Relaxed structures from a DFT study of Ca on In's site in In2O3 (Ia-3); on the In site with 6 O at a mean 2.18 Å

They can include metastable forms, forms that only their symmetry keeps from distorting, and reference structures, such as a clean host or a free molecule. Many lattices were held, and may come from another functional. Learned potentials proposed many of the starting structures, and made any amorphous part.

A supercell with the defect (1 Ca, 63 In and 96 O atoms, net moment 1 μB), relaxed in HSE06:
160
Lattice="0 -10.157 -10.157 0 -10.157 10.157 -10.157 0 10.157" pbc="T T T"
In -2.212 -10.155 -7.614
In -0.026 -7.609 -7.274
O -0.971 -11.576 -6.393
O -1.428 -8.811 -6.038
In -2.536 -12.349 -5.075
In -5.076 -10.161 -5.074
In -0.003 -10.158 -5.078
In 0 -5.074 -5.075
O -1.424 -13.891 -4.102
O -3.654 -8.812 -4.102
O -4.101 -11.581 -3.733
O -0.972 -6.487 -3.731
O -1.336 -11.131 -3.639
In -0.001 -12.705 -2.882
In -2.194 -15.247 -2.546
In -2.88 -10.16 -2.535
In -2.195 -5.068 -2.531
In -5.069 -12.697 -2.192
In -0.004 -7.618 -2.195
O -3.728 -14.283 -1.416
O -6.381 -11.13 -1.42
O -1.342 -9.187 -1.416
O -0.97 -13.861 -1.34
O -4.105 -8.737 -1.34
O -0.977 -3.655 -1.336
O -1.406 -16.678 -0.995
O -3.631 -11.51 -0.97
O -1.425 -6.425 -0.973
In -5.098 -15.219 0.01
In -2.537 -13.053 0.003
In -7.611 -12.364 0.015
In -5.067 -10.166 0.003
In -0.004 -10.162 0.002
Ca -10.103 -10.148 0.037
In -2.54 -7.964 0.002
In -5.074 -5.077 0.004
In -0.005 -5.086 0.001
In -2.543 -2.88 0.02
O -3.691 -16.538 0.999
O -1.417 -11.516 0.983
O -6.5 -8.822 0.976
O -3.661 -6.428 0.971
O -1.499 -1.379 1.049
O -6.014 -11.581 1.342
O -0.977 -8.747 1.347
O -1.086 -18.807 1.354
O -1.344 -14.284 1.421
O -4.102 -13.81 1.352
O -3.734 -9.188 1.427
O -6.422 -6.051 1.419
O -1.344 -4.138 1.425
O -4.118 -3.664 1.35
O -8.756 -11.226 1.507
In 0 -12.702 2.2
In -5.083 -7.625 2.193
In -0.018 -2.541 2.199
In -7.275 -10.173 2.545
In -2.198 -10.159 2.542
In -2.887 -5.085 2.54
In -2.892 -15.221 2.562
In -5.079 -12.695 2.888
In 0 -7.623 2.88
In -5.076 -2.54 2.889
O -8.829 -9.175 3.647
O -4.118 -16.654 3.746
O -1.354 -16.191 3.672
O -6.425 -14.266 3.658
O -9.194 -13.817 3.734
O -3.732 -11.125 3.666
O -6.065 -8.734 3.736
O -4.113 -6.506 3.736
O -1.348 -6.059 3.658
O -6.424 -4.112 3.657
O -3.743 -0.969 3.666
O -0.978 -11.584 3.754
O -3.661 -13.887 4.121
O -6.496 -11.505 4.116
O -1.427 -8.82 4.115
O -8.746 -6.419 4.105
O -3.655 -3.738 4.112
In -2.543 -17.427 5.088
In -5.086 -15.234 5.086
In -7.625 -13.04 5.071
In -2.537 -12.351 5.082
In -5.101 -10.153 5.062
In -7.631 -7.959 5.075
In -2.538 -7.276 5.075
In -5.079 -5.079 5.074
In -0.003 -5.066 5.061
In -7.616 -2.887 5.075
O -3.691 -8.81 6.032
O -6.5 -6.422 6.046
O -6.502 -16.579 6.051
O -1.412 -13.867 6.058
O -8.731 -11.499 6.053
O -6.048 -13.806 6.423
O -4.126 -11.595 6.403
O -9.188 -8.733 6.42
O -0.954 -6.477 6.409
O -6.043 -3.66 6.424
O -6.409 -19.348 6.49
O -3.735 -16.197 6.507
O -8.811 -14.263 6.492
O -6.422 -9.184 6.511
O -3.727 -6.059 6.495
O -8.805 -4.118 6.491
O -1.334 -11.089 6.56
In -5.078 -17.778 7.275
In -5.083 -7.608 7.271
In -7.255 -15.214 7.612
In -7.969 -10.159 7.618
In -2.979 -10.174 7.567
In -7.271 -5.079 7.618
In -10.021 -17.693 7.885
In -5.085 -12.698 7.973
O -1.304 -9.134 8.461
O -8.798 -16.135 8.745
O -3.735 -14.251 8.744
O -6.419 -11.115 8.74
O -8.811 -6.056 8.728
O -6.034 -16.637 8.806
O -9.191 -11.593 8.818
O -4.039 -8.714 8.829
O -6.043 -6.512 8.818
O -9.088 -1.482 8.765
O -8.651 -18.892 9.07
O -6.496 -13.881 9.193
O -3.663 -11.481 9.176
O -8.743 -8.823 9.183
O -6.492 -3.742 9.186
In -7.591 -17.429 10.144
In -10.152 -15.25 10.175
In -7.622 -12.354 10.162
In -5.085 -10.156 10.172
In -2.602 -7.898 10.242
In -7.63 -7.278 10.154
O -8.736 -13.897 11.136
O -6.515 -8.815 11.123
O -8.739 -3.769 11.118
O -9.182 -16.673 11.493
O -6.051 -11.583 11.501
O -9.193 -6.519 11.493
O -8.818 -11.136 11.578
O -3.789 -9.175 11.601
O -6.436 -6.049 11.578
In -5.115 -7.604 12.373
In -7.963 -15.243 12.697
In -7.277 -10.165 12.694
In -7.975 -5.076 12.69
O -8.819 -9.189 13.788
O -9.19 -13.817 13.89
O -6.057 -8.742 13.893
O -6.498 -11.504 14.262
O -8.735 -6.421 14.257
In -10.148 -10.154 15.227
In -7.609 -7.962 15.217
O -8.742 -11.499 16.172
O -9.163 -8.733 16.523
In -10.127 -12.703 17.445
In -7.935 -10.175 17.767
